Relaxed structures: I41/amd BaCu2O2(100) on C2/c SnNb2O6(100)

1 cell of BaCu2O2(100) on 2 of SnNb2O6(100), with [010] along [001]; the film is strained by −2.5% and −2.7% in the plane and +3.0% along its normal. The learned potential PET-MAD placed the film on the substrate, for up to three pairs of terminations. DFT then relaxed up to 6 Å on each side of the interface, with the rest of the substrate held and the rest of the film rigid, and the same atoms of each slab alone.

The interface (14 Ba, 28 Cu, 24 Nb, 100 O and 12 Sn atoms), relaxed in r2SCAN+rVV10:
178
Lattice="0 5.5504 0 -9.7528 0 0 0 0 60.48" pbc="T T F"
Sn -8.751 0.714 7.664
Sn -3.874 0.714 7.664
O -7.778 4.568 8.436
O -2.902 4.568 8.436
O -7.14 1.699 8.557
O -2.263 1.699 8.557
O -4.956 0.149 9.514
O -0.079 0.149 9.514
O -9.644 2.809 9.606
O -4.768 2.809 9.606
Nb -6.218 1.459 10.109
Nb -1.342 1.459 10.109
Nb -8.487 4.153 10.072
Nb -3.611 4.153 10.072
O -7.567 0.389 10.999
O -2.691 0.389 10.999
O -7.039 3.182 10.971
O -2.163 3.182 10.971
O -5.158 1.603 12.033
O -0.281 1.603 12.033
O -9.501 4.394 11.974
O -4.625 4.394 11.974
Nb -8.583 0.624 12.876
Nb -3.706 0.624 12.876
Nb -6.046 3.399 12.876
Nb -1.17 3.399 12.876
O -7.517 2.053 13.333
O -2.641 2.053 13.333
O -7.112 4.829 13.333
O -2.236 4.829 13.333
O -9.366 0.192 14.532
O -4.489 0.192 14.532
O -5.263 2.967 14.532
O -0.387 2.967 14.532
Sn -6.017 1.088 15.769
Sn -1.141 1.088 15.769
Sn -8.612 3.863 15.769
Sn -3.736 3.863 15.769
O -9.366 1.984 17.005
O -4.489 1.984 17.005
O -5.263 4.759 17.005
O -0.387 4.759 17.005
O -7.517 0.122 18.204
O -2.641 0.122 18.204
O -7.112 2.897 18.204
O -2.236 2.897 18.204
Nb -8.583 1.551 18.662
Nb -3.706 1.551 18.662
Nb -6.046 4.326 18.662
Nb -1.17 4.326 18.662
O -5.183 0.594 19.512
O -0.307 0.594 19.512
O -9.446 3.369 19.512
O -4.569 3.369 19.512
O -7.621 1.731 20.564
O -2.745 1.731 20.564
O -7.008 4.506 20.564
O -2.131 4.506 20.564
Nb -6.144 0.774 21.415
Nb -1.268 0.774 21.415
Nb -8.485 3.55 21.415
Nb -3.608 3.55 21.415
O -5.079 2.203 21.872
O -0.203 2.203 21.872
O -9.55 4.978 21.872
O -4.674 4.978 21.872
O -6.928 0.342 23.071
O -2.051 0.342 23.071
O -7.702 3.117 23.071
O -2.825 3.117 23.071
Sn -8.455 1.238 24.308
Sn -3.579 1.238 24.308
Sn -6.174 4.013 24.308
Sn -1.298 4.013 24.308
O -6.928 2.134 25.544
O -2.051 2.134 25.544
O -7.702 4.909 25.544
O -2.825 4.909 25.544
O -5.079 0.272 26.743
O -0.203 0.272 26.743
O -9.55 3.047 26.743
O -4.674 3.047 26.743
Nb -6.151 1.708 27.199
Nb -1.283 1.68 27.199
Nb -8.477 4.455 27.214
Nb -3.61 4.495 27.189
O -2.755 0.749 28.049
O -2.14 3.521 28.016
O -7.591 0.73 28.105
O -7.013 3.49 28.051
O -5.218 1.868 29.147
O -0.314 1.869 29.094
O -9.463 4.669 29.087
O -4.561 4.681 29.129
Nb -1.215 3.685 29.918
Nb -8.612 0.914 29.954
Nb -5.903 3.606 29.967
Nb -3.679 0.905 30.05
O -2.692 2.407 30.389
O -2.213 5.171 30.401
O -7.568 2.366 30.511
O -7.194 4.972 30.484
O -0.346 3.285 31.482
O -9.291 0.466 31.647
O -5.198 3.299 31.616
O -4.365 0.475 31.72
Sn -8.298 3.972 32.097
Sn -3.511 4.356 32.854
Cu -8.901 1.124 33.349
Ba -5.387 1.627 33.9
O -5.068 4.444 34.303
Cu -1.657 0.146 34.73
O -2.888 1.505 34.736
O -7.93 1.514 34.849
Cu -1.646 2.864 34.768
O -0.515 4.291 35.02
Ba -7.722 4.289 35.328
Cu -4.257 4.377 35.954
Cu -9.149 1.524 36.24
Ba -3.164 1.56 37.523
O -3.411 4.336 37.562
O -0.492 1.532 37.701
Ba -0.779 4.32 37.83
Cu -6.782 0.184 37.903
O -5.621 1.549 37.914
Cu -6.779 2.916 37.916
O -7.939 4.325 37.927
Cu -4.425 4.306 39.096
Cu -9.161 1.569 39.182
Cu -1.85 0.162 40.672
Ba -5.514 1.536 40.67
O -3.008 1.542 40.672
O -8.096 1.632 40.672
Cu -1.856 2.935 40.672
O -5.367 4.245 40.673
Ba -7.948 4.347 40.67
O -0.701 4.326 40.673
Cu -9.166 1.553 42.141
Cu -4.291 4.328 42.137
Cu -6.732 0.16 43.605
O -0.49 1.47 43.605
O -5.578 1.551 43.605
Ba -3.071 1.572 43.602
Cu -6.726 2.937 43.604
O -7.884 4.317 43.604
Ba -0.638 4.311 43.603
O -3.22 4.407 43.604
Cu -9.168 1.553 45.069
Cu -4.29 4.328 45.073
Cu -1.85 0.162 46.536
Ba -5.514 1.536 46.535
O -3.008 1.542 46.536
O -8.096 1.632 46.536
Cu -1.856 2.935 46.537
O -5.367 4.245 46.537
Ba -7.948 4.347 46.534
O -0.701 4.326 46.537
Cu -9.166 1.553 48.006
Cu -4.291 4.328 48.001
Cu -6.774 0.158 49.546
O -5.608 1.544 49.46
O -0.447 1.515 49.474
Ba -3.101 1.559 49.456
Cu -6.776 2.929 49.545
Ba -0.7 4.311 49.458
O -3.319 4.355 49.533
O -7.941 4.32 49.605
Cu -8.777 1.54 50.68
Cu -4.52 4.334 50.931
O -3.116 1.552 52.157
O -0.86 4.325 52.189
Cu -2.026 0.133 52.333
Cu -2.027 2.97 52.337
O -5.612 4.319 52.357
O -8.098 1.549 52.457
Ba -5.502 1.545 52.535
Ba -8.083 4.317 52.487
Cu -0.182 1.547 52.79

The strained slab of I41/amd BaCu2O2(100) alone (14 Ba, 28 Cu and 28 O atoms), relaxed in r2SCAN+rVV10:
70
Lattice="0 5.5504 0 -9.7528 0 0 0 0 32" pbc="T T F"
Cu -0.216 1.545 6.88
Ba -5.569 1.547 7.078
Cu -2.07 0.139 7.243
O -8.141 1.545 7.173
Cu -2.07 2.953 7.244
Ba -8.144 4.32 7.156
O -5.668 4.322 7.187
O -3.162 1.546 7.361
O -0.93 4.321 7.403
Cu -4.554 4.324 8.603
Cu -8.812 1.545 8.97
O -7.974 4.323 9.974
O -3.375 4.329 10.019
Cu -6.807 0.16 10.06
Ba -3.132 1.547 10.128
Cu -6.81 2.932 10.06
O -5.65 1.546 10.191
O -0.496 1.54 10.169
Ba -0.747 4.325 10.167
Cu -4.379 4.304 11.534
Cu -9.222 1.576 11.65
Cu -1.849 0.168 13.064
Ba -5.513 1.542 13.062
O -3.007 1.548 13.064
O -8.095 1.638 13.064
Cu -1.855 2.941 13.064
O -5.366 4.251 13.065
O -0.701 4.332 13.065
Ba -7.947 4.353 13.062
Cu -9.165 1.559 14.533
Cu -4.291 4.334 14.529
Cu -6.731 0.166 15.997
O -0.489 1.476 15.997
O -5.577 1.556 15.997
Ba -3.071 1.577 15.994
Cu -6.725 2.943 15.996
O -7.883 4.323 15.996
Ba -0.637 4.317 15.995
O -3.219 4.413 15.996
Cu -9.167 1.559 17.461
Cu -4.289 4.334 17.465
Cu -1.849 0.168 18.928
Ba -5.513 1.542 18.927
O -3.007 1.548 18.928
O -8.095 1.638 18.928
Cu -1.855 2.941 18.929
O -5.366 4.251 18.929
O -0.701 4.332 18.929
Ba -7.947 4.353 18.926
Cu -9.165 1.559 20.398
Cu -4.291 4.334 20.393
Ba -3.1 1.565 21.848
Ba -0.7 4.316 21.85
Cu -6.773 0.164 21.938
O -5.607 1.55 21.852
O -0.446 1.521 21.866
Cu -6.775 2.934 21.937
O -3.319 4.361 21.925
O -7.94 4.326 21.997
Cu -8.776 1.546 23.072
Cu -4.519 4.34 23.323
O -3.115 1.558 24.549
O -0.859 4.331 24.581
Cu -2.026 0.139 24.725
Cu -2.026 2.975 24.729
O -5.611 4.325 24.748
O -8.097 1.555 24.849
Ba -5.501 1.55 24.927
Ba -8.082 4.323 24.879
Cu -0.182 1.553 25.182
